Relaxed crystal structures

Mg2HfZrN4 (R-3m), relaxed in r2SCAN:
{"group": "R-3m", "cell": {"a": 3.198, "c": 30.736}, "sites": [["Zr", "3a", 0, 0, 0], ["Hf", "3b", 0, 0, 0.5], ["Mg", "6c", 0, 0, 0.2498], ["N", "6c", 0, 0, 0.3733], ["N", "6c", 0, 0, 0.1274]]}

HfZrAl2C2N2 (R-3m), relaxed in r2SCAN:
{"group": "R-3m", "cell": {"a": 3.28, "c": 31.351}, "sites": [["Zr", "3a", 0, 0, 0], ["Hf", "3b", 0, 0, 0.5], ["Al", "6c", 0, 0, 0.2592], ["C", "6c", 0, 0, 0.3775], ["N", "6c", 0, 0, 0.2019]]}

HfZrRu4Si2 (P4/mmm), relaxed in r2SCAN:
{"group": "P4/mmm", "cell": {"a": 4.356, "c": 6.161}, "sites": [["Hf", "1a", 0, 0, 0], ["Zr", "1d", 0.5, 0.5, 0.5], ["Si", "1b", 0, 0, 0.5], ["Si", "1c", 0.5, 0.5, 0], ["Ru", "4i", 0, 0.5, 0.2488]]}

HfZrFe2Ru2Si2 (P-4m2), relaxed in r2SCAN:
{"group": "P-4m2", "cell": {"a": 4.268, "c": 6.036}, "sites": [["Hf", "1a", 0, 0, 0], ["Zr", "1c", 0.5, 0.5, 0.5], ["Si", "1b", 0.5, 0.5, 0], ["Si", "1d", 0, 0, 0.5], ["Fe", "2g", 0, 0.5, 0.2487], ["Ru", "2g", 0, 0.5, 0.7512]]}

HfZrOs4Si2 (P4/mmm), relaxed in r2SCAN:
{"group": "P4/mmm", "cell": {"a": 4.389, "c": 6.207}, "sites": [["Hf", "1a", 0, 0, 0], ["Zr", "1d", 0.5, 0.5, 0.5], ["Si", "1b", 0, 0, 0.5], ["Si", "1c", 0.5, 0.5, 0], ["Os", "4i", 0, 0.5, 0.2486]]}

HfZrSiN4 (Imma), relaxed in r2SCAN:
{"group": "Imma", "cell": {"a": 6.132, "b": 6.137, "c": 8.675}, "sites": [["Si", "4e", 0, 0.25, 0.1259], ["Hf", "4b", 0, 0, 0.5], ["Zr", "4d", 0.25, 0.25, 0.75], ["N", "8h", 0, 0.0083, 0.2476], ["N", "8i", 0.2441, 0.25, 0.0046]]}

HfZrTa2N6 (Amm2), relaxed in r2SCAN:
{"group": "Amm2", "cell": {"a": 7.412, "b": 3.039, "c": 9.853}, "sites": [["Zr", "2a", 0, 0, 0.25], ["Hf", "2b", 0.5, 0, 0.7343], ["Ta", "4c", 0.2508, 0, -0.0079], ["N", "2a", 0, 0, 0.9022], ["N", "2b", 0.5, 0, 0.0851], ["N", "4c", 0.1808, 0, 0.6285], ["N", "4c", 0.3217, 0, 0.3562]]}

MgHfZrCN2 (P3m1), relaxed in r2SCAN:
{"group": "P3m1", "cell": {"a": 3.239, "c": 7.835}, "sites": [["C", "1a", 0, 0, 0], ["Hf", "1b", "1/3", "2/3", 0.1745], ["N", "1c", "2/3", "1/3", 0.3255], ["Mg", "1a", 0, 0, 0.4976], ["N", "1b", "1/3", "2/3", 0.6669], ["Zr", "1c", "2/3", "1/3", 0.8216]]}

Mg2HfZrIr4 (P4/mmm), relaxed in r2SCANh:
{"group": "P4/mmm", "cell": {"a": 4.489, "c": 6.35}, "sites": [["Hf", "1a", 0, 0, 0], ["Zr", "1d", 0.5, 0.5, 0.5], ["Mg", "1b", 0, 0, 0.5], ["Mg", "1c", 0.5, 0.5, 0], ["Ir", "4i", 0, 0.5, 0.2483]]}

ScHf2ZrN5 (Cmcm), relaxed in r2SCAN:
{"group": "Cmcm", "cell": {"a": 3.104, "b": 10.416, "c": 13.232}, "sites": [["Sc", "4a", 0, 0, 0], ["Hf", "8f", 0, 0.2642, 0.1118], ["Zr", "4c", 0, 0.5152, 0.25], ["N", "4c", 0, 0.1601, 0.25], ["N", "8f", 0, 0.3601, 0.5483], ["N", "8f", 0, 0.0968, 0.6489]]}

YHf2ZrN5 (Cmcm), relaxed in r2SCANh:
{"group": "Cmcm", "cell": {"a": 3.186, "b": 10.597, "c": 13.444}, "sites": [["Zr", "4a", 0, 0, 0], ["Hf", "8f", 0, 0.266, 0.1148], ["Y", "4c", 0, 0.5217, 0.25], ["N", "4c", 0, 0.1755, 0.25], ["N", "8f", 0, 0.365, 0.5492], ["N", "8f", 0, 0.1031, 0.6407]]}

LuHf2ZrN5 (Cmcm), relaxed in r2SCAN:
{"group": "Cmcm", "cell": {"a": 3.165, "b": 10.546, "c": 13.41}, "sites": [["Zr", "4a", 0, 0, 0], ["Hf", "8f", 0, 0.2653, 0.1158], ["Lu", "4c", 0, 0.5197, 0.25], ["N", "4c", 0, 0.1698, 0.25], ["N", "8f", 0, 0.3643, 0.5486], ["N", "8f", 0, 0.1021, 0.643]]}

ThHfZrN4 (Cmc21), relaxed in r2SCAN:
{"group": "Cmc2_1", "cell": {"a": 3.274, "b": 10.688, "c": 10.753}, "sites": [["Th", "4a", 0, 0.3908, 0.25], ["Hf", "4a", 0, 0.1341, 0.0675], ["Zr", "4a", 0, 0.134, 0.4335], ["N", "4a", 0, 0.5005, 0.0015], ["N", "4a", 0, 0.047, 0.2496], ["N", "4a", 0, 0.2347, 0.6132], ["N", "4a", 0, 0.2316, 0.8886]]}

YHf2ZrN5 (Cmcm), relaxed in r2SCAN:
{"group": "Cmcm", "cell": {"a": 3.19, "b": 10.609, "c": 13.46}, "sites": [["Zr", "4a", 0, 0, 0], ["Hf", "8f", 0, 0.2659, 0.1147], ["Y", "4c", 0, 0.5216, 0.25], ["N", "4c", 0, 0.1755, 0.25], ["N", "8f", 0, 0.3649, 0.5494], ["N", "8f", 0, 0.1032, 0.6409]]}

LuHf2ZrN5 (Cm), relaxed in r2SCAN:
{"group": "Im", "cell": {"a": 8.098, "b": 4.1, "c": 7.69, "beta": 89.5}, "sites": [["Lu", "2a", 0.4, 0, 0.2], ["Hf", "2a", 0.7399, 0, 0.4091], ["Zr", "2a", 0.5967, 0, 0.7945], ["Hf", "2a", 0.2578, 0, 0.5877], ["N", "2a", 0.3273, 0, 0.8662], ["N", "2a", 0.1467, 0, 0.3451], ["N", "2a", 0.6734, 0, 0.1256], ["N", "2a", 0.8247, 0, 0.6577], ["N", "2a", 0.4996, 0, 0.5043]]}

LuHf2ZrN5 (Cmc21), relaxed in r2SCAN:
{"group": "Cmc2_1", "cell": {"a": 3.166, "b": 10.533, "c": 13.427}, "sites": [["Hf", "4a", 0, -0.0006, 0], ["Hf", "4a", 0, 0.265, 0.1142], ["Zr", "4a", 0, 0.2658, 0.383], ["Lu", "4a", 0, 0.5198, 0.2479], ["N", "4a", 0, 0.1698, 0.2486], ["N", "4a", 0, 0.3673, 0.5489], ["N", "4a", 0, 0.3654, 0.9527], ["N", "4a", 0, 0.1023, 0.6417], ["N", "4a", 0, 0.0988, 0.8571]]}
